Relaxed structures from a DFT study of interstitial H in amorphous In2O3

They can include metastable forms and reference structures, such as a clean host or a free molecule. Learned potentials proposed many of the starting structures, and made any amorphous part.

A periodic cell (HIn72O108, charge -1), relaxed in r2SCAN:
181
Lattice="13.4364 0 0 0 13.4364 0 0 0 13.4364" pbc="T T T"
O 12.608 11.934 0.001
O 11.097 4.026 0.232
O 1.956 3.811 0.294
O 0.059 9.204 0.334
O 8.422 2.119 0.449
In 7.3 9.657 0.371
O 12.312 1.619 0.461
O 6.355 7.673 0.538
In 6.822 3.525 0.649
O 10.997 6.982 0.576
In 2.163 9.122 0.715
O 1.794 7.032 0.86
In 13.262 3.78 1.001
O 8.014 5.329 1.081
O 9.368 12.991 1.112
In 13.102 7.158 1.262
O 10.701 10.44 1.282
O 5.556 10.716 1.277
In 10.291 5.31 1.648
O 6.668 0.421 1.752
In 3.712 3.893 1.768
In 10.04 8.523 1.773
In 12.793 10.64 1.79
In 2.553 12.603 1.792
O 4.523 5.801 2.066
O 8.094 10.307 2.201
O 1.476 10.696 2.192
In 6.531 6.479 2.305
In 8.688 1.188 2.392
O 3.289 1.891 2.406
O 5.799 3.231 2.386
In 12.447 0.846 2.498
O 12.528 5.445 2.463
O 3.236 8.665 2.503
O 1.023 0.193 2.592
O 12.011 8.599 2.631
In 6.741 12.002 2.648
O 13.411 2.785 2.831
O 8.658 7.488 2.934
In 9.941 11.648 2.896
O 10.625 1.728 3.006
O 2.038 4.678 2.984
In 2.792 6.613 3.025
In 4.894 9.661 3.03
O 12.029 12.207 3.081
O 4.252 12.687 3.067
In 5.175 1.358 3.186
O 9.734 4.696 3.438
O 0.951 7.757 3.423
In 1.697 1.862 3.739
O 5.934 8.026 3.749
O 8.48 12.864 3.705
In 1.78 9.58 4.032
O 7.96 2.22 4.07
In 0.194 4.572 4.106
In 7.814 9.162 4.122
O 6.888 5.591 4.212
O 9.766 9.97 4.188
O 6.286 10.776 4.258
In 12.515 7.697 4.459
In 10.245 3.077 4.609
H 1.072 11.332 4.703
In 8.949 6.181 4.751
O 3.673 10.203 4.772
O 5.984 0.243 4.95
O 0.121 0.981 4.988
O 4.743 2.698 4.971
In 6.756 3.669 5.032
In 4.619 12.046 5.129
O 3.415 6.245 5.179
In 13.171 12.428 5.249
In 8.021 0.554 5.442
O 1.635 3.27 5.378
O 10.845 6.836 5.354
O 0.078 6.132 5.531
O 12.089 3.784 5.581
In 5.638 6.77 5.558
O 12.716 9.463 5.652
O 11.151 12.288 5.733
O 7.895 7.853 5.787
O 8.815 4.313 5.89
In 10.839 10.254 5.878
O 9.8 1.591 6.083
In 3.494 4.181 6.087
O 1.868 8.783 6.056
O 3.512 13.343 6.389
In 13.411 2.372 6.546
O 5.575 4.85 6.504
In 5.076 1.294 6.664
In 1.667 6.755 6.726
In 3.821 9.393 6.807
O 6.955 2.338 6.912
In 11.662 5.66 6.954
O 8.38 12.677 6.983
O 5.107 11.105 7.062
O 4.963 7.773 7.261
O 0.127 11.943 7.315
In 10.465 13.416 7.348
In 0.61 9.924 7.372
In 9.012 2.969 7.522
O 9.784 10.037 7.571
In 8.759 8.261 7.728
O 12.215 1.179 7.794
O 4.119 2.776 7.805
O 2.567 5.209 7.818
In 6.937 11.6 8.003
O 10.444 6.979 8.148
O 13.307 6.096 8.225
O 2.595 10.495 8.176
O 0.983 2.784 8.344
In 5.968 3.909 8.349
O 10.697 4.132 8.282
In 3.589 12.343 8.287
O 7.709 6.608 8.377
O 1.945 7.938 8.585
O 5.484 13.36 8.589
O 7.034 9.521 8.734
O 12.703 9.369 8.846
O 9.663 1.414 8.902
In 13.302 13.157 9.026
O 2.04 0.098 9.14
O 8.012 4.013 9.085
In 2.771 2.088 9.243
In 6.088 7.553 9.153
O 11.004 12.318 9.175
In 9.358 5.67 9.307
In 0.8 4.549 9.365
In 10.903 10.233 9.364
O 5.118 5.459 9.523
In 3.239 6.409 9.479
In 11.483 2.544 9.587
In 0.089 7.635 9.771
O 7.885 11.985 9.833
O 4.297 8.157 10.13
O 9.376 8.955 10.135
O 5.911 2.725 10.214
In 2.818 9.606 10.151
In 9.406 13.326 10.294
O 12.73 1.139 10.474
O 12.602 4.056 10.544
In 5.758 0.579 10.577
O 1.478 6.115 10.625
O 3.75 11.465 10.551
O 2.773 3.641 10.705
In 7.723 10.101 10.715
In 7.993 3.005 10.911
O 0.425 12.097 10.914
O 3.733 1.067 10.981
O 1.102 9.062 11.083
O 10.053 3.028 11.235
O 12.098 7.202 11.207
O 6.777 7.312 11.169
O 7.797 0.943 11.327
In 2.371 12.871 11.35
In 4.949 4.333 11.369
O 9.61 6.034 11.408
O 11.224 10.221 11.589
In 10.412 8.162 11.804
In 11.611 5.24 11.909
O 6.141 9.811 12.015
In 13.272 10.387 11.987
O 10.544 0.129 12.057
O 3.933 6.031 12.107
O 7.007 4.416 12.161
In 5.021 7.842 12.242
In 12.936 0.291 12.328
O 5.756 12.926 12.381
In 2.838 2.374 12.474
O 8.377 11.283 12.584
O 1.498 0.845 12.66
In 1.926 5.708 12.662
In 7.87 6.428 12.676
O 3.551 9.281 12.666
In 4.666 11.165 12.671
In 10.399 2.099 13.078
In 10.415 11.684 13.065
O 4.674 3.224 13.224
O 13.314 5.477 13.173
O 8.911 8.377 13.245
In 7.622 13.311 13.208
O 2.832 11.922 13.32

A periodic cell (HIn72O108, charge -1), relaxed in HSE06:
181
Lattice="13.4364 0 0 0 13.4364 0 0 0 13.4364" pbc="T T T"
O 11.104 4.025 0.219
O 1.94 3.818 0.286
O 0.072 9.222 0.334
O 12.28 1.601 0.443
In 7.304 9.635 0.365
O 8.438 2.123 0.471
O 6.358 7.668 0.549
In 6.839 3.522 0.645
O 10.997 6.956 0.605
In 2.159 9.106 0.743
O 1.769 7.036 0.867
In 13.274 3.805 1.019
O 8.003 5.333 1.076
O 9.341 12.967 1.102
In 13.092 7.155 1.271
O 10.703 10.416 1.264
O 5.567 10.702 1.29
In 10.296 5.285 1.645
O 6.675 0.394 1.751
In 3.711 3.893 1.757
In 10.054 8.503 1.758
In 12.79 10.648 1.775
In 2.547 12.585 1.827
O 4.52 5.79 2.088
O 8.101 10.283 2.188
O 1.473 10.688 2.207
O 5.791 3.208 2.34
In 6.523 6.47 2.31
In 8.692 1.172 2.392
In 12.434 0.832 2.456
O 3.295 1.926 2.45
O 12.549 5.43 2.459
O 3.245 8.655 2.519
O 1.016 0.216 2.559
O 12.019 8.586 2.636
In 6.769 11.981 2.631
O 13.394 2.775 2.829
O 8.686 7.491 2.941
In 9.941 11.633 2.867
O 10.623 1.704 3.022
O 2.021 4.689 2.963
In 2.792 6.605 3.035
In 4.91 9.645 3.032
O 12.003 12.213 3.029
O 4.232 12.715 3.084
In 5.184 1.361 3.182
O 9.748 4.679 3.43
O 0.964 7.761 3.453
In 1.682 1.87 3.728
O 8.494 12.851 3.694
O 5.953 8.021 3.754
In 1.802 9.571 4.037
O 7.943 2.203 4.063
In 0.202 4.573 4.112
In 7.834 9.151 4.115
O 6.895 5.585 4.215
O 9.757 10.006 4.205
O 6.296 10.77 4.234
In 12.523 7.699 4.473
In 10.26 3.068 4.608
In 8.964 6.169 4.737
H 1.035 11.314 4.696
O 3.685 10.219 4.761
O 5.989 0.253 4.95
O 4.772 2.716 4.975
O 0.23 0.968 5.05
In 6.775 3.667 5.051
In 4.64 12.056 5.117
O 3.43 6.241 5.171
O 10.87 6.783 5.335
In 13.225 12.45 5.333
In 8.028 0.537 5.421
O 1.646 3.293 5.365
O 0.092 6.133 5.537
O 12.105 3.768 5.579
In 5.643 6.762 5.558
O 12.705 9.43 5.696
O 7.926 7.844 5.775
O 11.213 12.292 5.77
O 8.821 4.298 5.875
In 10.854 10.274 5.871
O 9.786 1.591 6.079
In 3.504 4.188 6.08
O 1.894 8.799 6.062
O 3.547 13.341 6.395
O 5.58 4.856 6.511
In 5.08 1.31 6.649
In 0.002 2.388 6.555
In 1.681 6.765 6.704
In 3.853 9.419 6.789
O 6.944 2.351 6.928
In 11.659 5.657 6.965
O 5.129 11.121 7.042
O 8.38 12.682 6.973
O 4.984 7.801 7.242
In 10.471 13.433 7.346
In 0.624 9.895 7.396
O 0.176 11.919 7.361
In 8.998 2.968 7.515
O 9.807 10.005 7.554
In 8.752 8.261 7.719
O 12.238 1.173 7.781
O 4.116 2.772 7.8
O 2.573 5.233 7.791
In 6.936 11.626 8.009
O 10.409 6.955 8.129
O 13.283 6.078 8.248
O 2.636 10.488 8.178
O 10.678 4.124 8.277
In 3.589 12.353 8.281
O 0.991 2.809 8.351
In 5.947 3.916 8.357
O 7.695 6.647 8.418
O 1.905 7.934 8.569
O 5.476 13.343 8.621
O 7.016 9.546 8.755
O 9.668 1.417 8.888
O 12.695 9.364 8.853
In 13.31 13.168 9.034
O 2.05 0.112 9.137
O 7.999 4.015 9.076
In 2.774 2.097 9.241
In 6.072 7.582 9.174
O 10.988 12.32 9.159
In 9.337 5.666 9.299
In 10.899 10.246 9.347
In 0.773 4.551 9.387
O 5.086 5.459 9.527
In 3.218 6.412 9.455
In 11.459 2.552 9.591
In 0.079 7.635 9.774
O 7.911 11.998 9.819
O 4.265 8.146 10.133
O 9.361 8.998 10.132
In 2.815 9.615 10.145
O 5.896 2.741 10.217
In 9.407 13.347 10.287
O 12.667 1.119 10.468
O 12.57 4.061 10.549
In 5.742 0.594 10.59
O 1.481 6.113 10.625
O 3.723 11.455 10.586
O 2.758 3.639 10.694
In 7.713 10.142 10.716
In 7.969 3.007 10.899
O 0.433 12.108 10.922
O 3.728 1.075 10.983
O 1.099 9.08 11.062
O 10.018 3.001 11.228
O 12.081 7.212 11.206
O 6.725 7.27 11.192
O 7.779 0.951 11.326
In 4.941 4.354 11.378
O 9.603 6.035 11.393
In 2.377 12.882 11.363
O 11.231 10.217 11.576
In 10.389 8.174 11.762
In 11.614 5.261 11.919
O 6.143 9.805 12.021
In 13.269 10.39 11.976
O 10.503 0.114 12.061
O 3.923 6.033 12.145
O 7.003 4.4 12.169
In 12.927 0.29 12.318
In 5.004 7.84 12.263
O 5.777 12.9 12.361
In 2.82 2.394 12.456
O 1.472 0.88 12.601
O 8.377 11.264 12.583
In 1.92 5.718 12.67
In 7.865 6.424 12.673
O 3.559 9.284 12.72
In 4.666 11.162 12.689
In 10.389 2.101 13.062
In 10.409 11.669 13.055
O 4.642 3.237 13.207
O 13.312 5.486 13.173
O 8.919 8.355 13.23
In 7.627 13.297 13.196
O 2.871 11.989 13.345
O 12.593 11.931 13.415

A periodic cell (HIn72O108, charge -1), relaxed in r2SCAN:
181
Lattice="13.4364 0 0 0 13.4364 0 0 0 13.4364" pbc="T T T"
O 12.613 11.955 0.037
O 1.98 3.793 0.257
O 11.117 4.03 0.267
O 0.074 9.233 0.369
In 7.302 9.664 0.37
O 12.325 1.627 0.452
O 8.423 2.13 0.473
O 6.368 7.677 0.519
O 11.019 6.98 0.582
In 6.845 3.545 0.654
In 2.176 9.15 0.738
In 13.308 3.614 0.845
O 1.802 7.05 0.845
O 8.016 5.35 1.071
O 9.351 12.998 1.111
In 13.122 7.184 1.257
O 10.705 10.46 1.284
O 5.536 10.698 1.286
In 10.309 5.327 1.687
O 6.65 0.411 1.753
In 3.737 3.887 1.76
In 10.049 8.541 1.764
In 2.545 12.604 1.804
In 12.796 10.669 1.853
O 4.514 5.809 2.03
O 8.082 10.312 2.205
O 1.483 10.721 2.235
In 6.525 6.489 2.287
In 8.67 1.184 2.402
O 3.296 1.883 2.377
O 5.799 3.23 2.379
In 12.434 0.87 2.524
O 3.214 8.646 2.524
O 1.023 0.211 2.624
O 12.408 5.706 2.719
O 12.011 8.661 2.653
In 6.706 11.992 2.658
O 13.397 2.84 2.768
O 8.676 7.48 2.923
In 9.918 11.649 2.905
O 10.607 1.735 3.009
O 2.041 4.647 2.971
In 2.794 6.591 3.039
In 4.857 9.658 3.057
O 11.98 12.272 3.074
O 4.244 12.68 3.075
In 5.179 1.353 3.19
O 9.633 4.623 3.402
O 0.93 7.684 3.416
In 1.705 1.906 3.711
O 5.936 8.027 3.733
O 8.448 12.854 3.708
O 7.905 2.183 4.076
In 0.203 4.545 4.104
In 7.821 9.157 4.12
In 1.709 9.518 4.057
O 6.852 5.575 4.191
O 9.775 9.965 4.18
In 12.411 7.379 4.261
O 6.254 10.762 4.27
In 10.229 3.067 4.622
In 8.893 6.133 4.737
O 3.594 10.201 4.797
O 0.032 1.064 4.926
O 5.955 0.224 4.964
O 4.718 2.692 4.963
In 6.734 3.653 5.032
O 0.25 10.628 5.077
In 4.586 12.031 5.142
O 3.437 6.225 5.163
O 10.787 6.684 5.348
In 13.068 12.556 5.265
O 1.627 3.254 5.38
In 7.995 0.532 5.451
In 5.625 6.764 5.543
O 12.073 3.766 5.567
O 0.072 6.075 5.569
O 7.894 7.838 5.771
H 12.197 8.773 5.819
In 11.014 10.104 5.788
O 11.093 12.174 5.784
O 8.776 4.27 5.887
O 9.785 1.556 6.084
In 3.487 4.197 6.098
O 1.816 8.701 6.119
O 3.474 13.341 6.388
O 5.576 4.845 6.503
In 13.381 2.391 6.564
In 5.05 1.287 6.659
In 1.608 6.739 6.82
In 3.79 9.359 6.808
O 6.931 2.325 6.924
In 11.664 5.65 6.977
O 8.34 12.692 7.019
O 5.072 11.092 7.071
O 4.99 7.784 7.244
In 0.658 10.142 7.234
O 0.122 12.137 7.348
In 10.43 13.373 7.363
In 8.997 2.944 7.525
O 9.873 10.016 7.484
In 8.793 8.284 7.699
O 12.156 1.22 7.805
O 4.108 2.781 7.795
O 2.572 5.201 7.853
In 6.897 11.601 8.004
O 2.576 10.512 8.15
O 10.475 6.992 8.168
In 5.969 3.896 8.34
O 10.686 4.133 8.277
O 13.319 6.113 8.252
In 3.57 12.352 8.292
O 0.961 2.791 8.362
O 7.737 6.636 8.359
O 5.454 13.37 8.577
O 2.032 7.913 8.677
O 12.763 9.395 8.662
O 7.062 9.536 8.718
O 9.63 1.42 8.933
O 8.014 4.026 9.079
In 6.107 7.563 9.132
In 13.294 13.251 9.065
O 2.045 0.122 9.17
In 2.776 2.101 9.241
O 10.97 12.328 9.2
In 9.359 5.683 9.303
In 10.961 10.235 9.292
In 0.792 4.551 9.409
O 5.148 5.457 9.519
In 11.447 2.574 9.609
In 3.259 6.38 9.563
In 0.106 7.696 9.748
O 7.793 12.034 9.859
O 4.343 8.175 10.137
O 9.404 9.008 10.099
In 2.817 9.582 10.117
O 5.917 2.712 10.207
In 9.379 13.317 10.314
O 12.727 1.209 10.506
O 3.729 11.453 10.543
In 5.78 0.55 10.57
O 12.575 4.093 10.58
O 2.787 3.647 10.697
O 1.447 6.12 10.667
In 7.733 10.12 10.704
In 7.99 3 10.896
O 0.405 12.145 10.942
O 3.756 1.058 10.983
O 1.076 9.125 11.057
O 6.811 7.327 11.154
O 12.138 7.257 11.227
O 10.039 3.053 11.256
O 7.794 0.95 11.362
In 4.986 4.336 11.364
O 9.637 6.073 11.4
In 2.375 12.876 11.358
O 11.253 10.252 11.559
In 10.421 8.211 11.77
In 11.62 5.303 11.953
O 3.93 6.045 12.044
O 6.153 9.823 12.015
In 13.282 10.423 12.031
O 10.555 0.147 12.064
O 7.029 4.424 12.154
In 5.044 7.855 12.225
In 12.941 0.289 12.328
O 5.745 12.914 12.386
In 2.891 2.361 12.458
O 8.392 11.289 12.572
O 1.505 0.87 12.667
In 1.937 5.717 12.679
In 7.894 6.444 12.668
O 3.553 9.271 12.674
In 4.654 11.153 12.672
In 10.382 2.112 13.086
In 10.424 11.698 13.069
O 4.699 3.243 13.218
O 8.935 8.398 13.236
In 7.607 13.301 13.224
O 13.318 5.451 13.264
O 2.815 11.915 13.327

A periodic cell (HIn72O108, charge -1), relaxed in HSE06:
181
Lattice="13.4364 0 0 0 13.4364 0 0 0 13.4364" pbc="T T T"
O 12.596 11.959 0.019
O 1.958 3.791 0.248
O 11.107 4.029 0.257
O 12.305 1.628 0.443
O 0.084 9.248 0.362
In 7.301 9.642 0.362
O 8.439 2.132 0.495
O 6.369 7.672 0.529
O 11.018 6.957 0.599
In 6.863 3.54 0.653
In 13.303 3.604 0.848
O 1.769 7.052 0.844
In 2.169 9.129 0.766
O 8.003 5.353 1.07
O 9.33 12.978 1.101
In 13.109 7.178 1.257
O 10.704 10.443 1.266
O 5.545 10.689 1.295
In 3.733 3.886 1.748
In 10.317 5.312 1.688
In 10.06 8.527 1.741
O 6.655 0.383 1.752
In 12.794 10.666 1.836
In 2.538 12.579 1.833
O 4.509 5.796 2.031
O 8.086 10.289 2.186
O 1.479 10.709 2.242
O 5.79 3.205 2.332
In 6.511 6.472 2.289
In 8.673 1.167 2.402
O 3.302 1.921 2.427
In 12.426 0.848 2.503
O 3.225 8.635 2.535
O 1.017 0.247 2.562
O 12.018 8.652 2.64
In 6.732 11.971 2.643
O 12.425 5.715 2.728
O 13.377 2.838 2.77
O 2.022 4.668 2.947
O 8.716 7.481 2.927
In 9.921 11.64 2.875
O 10.609 1.701 3.03
O 11.972 12.256 3.043
In 2.802 6.585 3.057
In 4.875 9.638 3.051
O 4.217 12.703 3.094
In 5.185 1.355 3.189
O 9.669 4.617 3.406
O 0.947 7.698 3.451
In 1.687 1.911 3.698
O 5.961 8.018 3.726
O 8.463 12.843 3.696
O 7.894 2.17 4.068
In 0.213 4.552 4.104
In 7.835 9.14 4.106
In 1.732 9.517 4.078
O 6.872 5.567 4.191
O 9.751 10.005 4.19
O 6.262 10.755 4.243
In 12.42 7.376 4.253
In 10.244 3.055 4.622
In 8.915 6.127 4.725
O 3.622 10.195 4.79
O 5.96 0.23 4.96
O 0.122 1.033 4.969
O 4.753 2.708 4.968
In 6.756 3.652 5.051
O 3.506 6.201 5.119
O 0.367 10.674 5.13
In 4.604 12.032 5.131
O 10.807 6.678 5.346
In 8 0.517 5.431
O 1.638 3.272 5.362
In 13.114 12.557 5.359
In 5.635 6.749 5.54
O 12.087 3.751 5.561
O 0.069 6.078 5.577
O 7.925 7.83 5.76
H 12.211 8.852 5.761
In 10.974 10.123 5.792
O 11.142 12.176 5.824
O 8.79 4.259 5.873
O 9.77 1.557 6.082
In 3.502 4.215 6.083
O 1.853 8.685 6.146
O 3.51 13.336 6.394
O 5.595 4.846 6.513
In 5.054 1.302 6.642
In 13.401 2.401 6.561
In 3.828 9.371 6.79
O 6.926 2.331 6.937
In 1.561 6.748 6.86
In 11.654 5.651 6.983
O 8.34 12.691 7.003
O 5.095 11.105 7.054
O 5.023 7.806 7.227
In 0.688 10.126 7.259
O 0.144 12.111 7.414
In 10.43 13.39 7.365
In 8.984 2.944 7.517
O 9.868 9.986 7.488
In 8.777 8.274 7.696
O 12.176 1.216 7.788
O 4.106 2.778 7.786
O 2.586 5.234 7.822
In 6.9 11.621 8.01
O 2.619 10.503 8.145
O 10.441 6.967 8.156
In 5.95 3.899 8.349
O 10.67 4.128 8.27
O 13.304 6.101 8.271
In 3.576 12.36 8.287
O 0.964 2.819 8.356
O 7.722 6.666 8.408
O 12.751 9.38 8.65
O 5.451 13.355 8.607
O 1.997 7.907 8.705
O 7.041 9.556 8.745
O 9.635 1.423 8.918
O 8.003 4.022 9.072
In 13.303 13.27 9.077
O 2.057 0.136 9.162
In 2.774 2.109 9.225
In 6.088 7.587 9.155
O 10.944 12.328 9.188
In 9.339 5.675 9.3
In 10.959 10.247 9.279
In 0.766 4.543 9.441
O 5.115 5.449 9.527
In 11.422 2.582 9.606
In 3.237 6.373 9.563
In 0.095 7.7 9.767
O 7.823 12.046 9.843
O 4.313 8.163 10.147
O 9.393 9.047 10.102
In 2.809 9.584 10.107
O 5.905 2.728 10.213
In 9.381 13.338 10.31
O 12.668 1.197 10.501
In 5.762 0.568 10.582
O 12.536 4.099 10.581
O 3.697 11.44 10.569
O 2.746 3.644 10.67
O 1.437 6.11 10.679
In 7.725 10.162 10.705
In 7.969 3 10.887
O 3.751 1.07 10.98
O 1.066 9.153 11.04
O 0.411 12.164 10.954
O 10.007 3.026 11.247
O 6.751 7.269 11.18
O 12.116 7.26 11.226
O 7.777 0.956 11.363
In 4.99 4.362 11.378
O 9.627 6.072 11.39
In 2.381 12.888 11.367
O 11.261 10.248 11.549
In 10.4 8.221 11.734
In 11.615 5.317 11.963
O 6.156 9.815 12.017
In 13.278 10.437 12.026
O 10.523 0.14 12.07
O 3.909 6.044 12.065
O 7.029 4.404 12.166
In 5.023 7.85 12.245
In 12.935 0.294 12.322
In 2.87 2.385 12.427
O 5.764 12.886 12.363
O 1.481 0.907 12.604
O 8.393 11.276 12.57
In 1.923 5.715 12.692
In 7.888 6.44 12.67
O 3.561 9.273 12.73
In 4.652 11.149 12.684
In 10.372 2.114 13.071
In 10.418 11.688 13.058
O 4.663 3.258 13.196
O 8.94 8.379 13.219
In 7.607 13.285 13.213
O 13.306 5.438 13.27
O 2.853 11.981 13.343
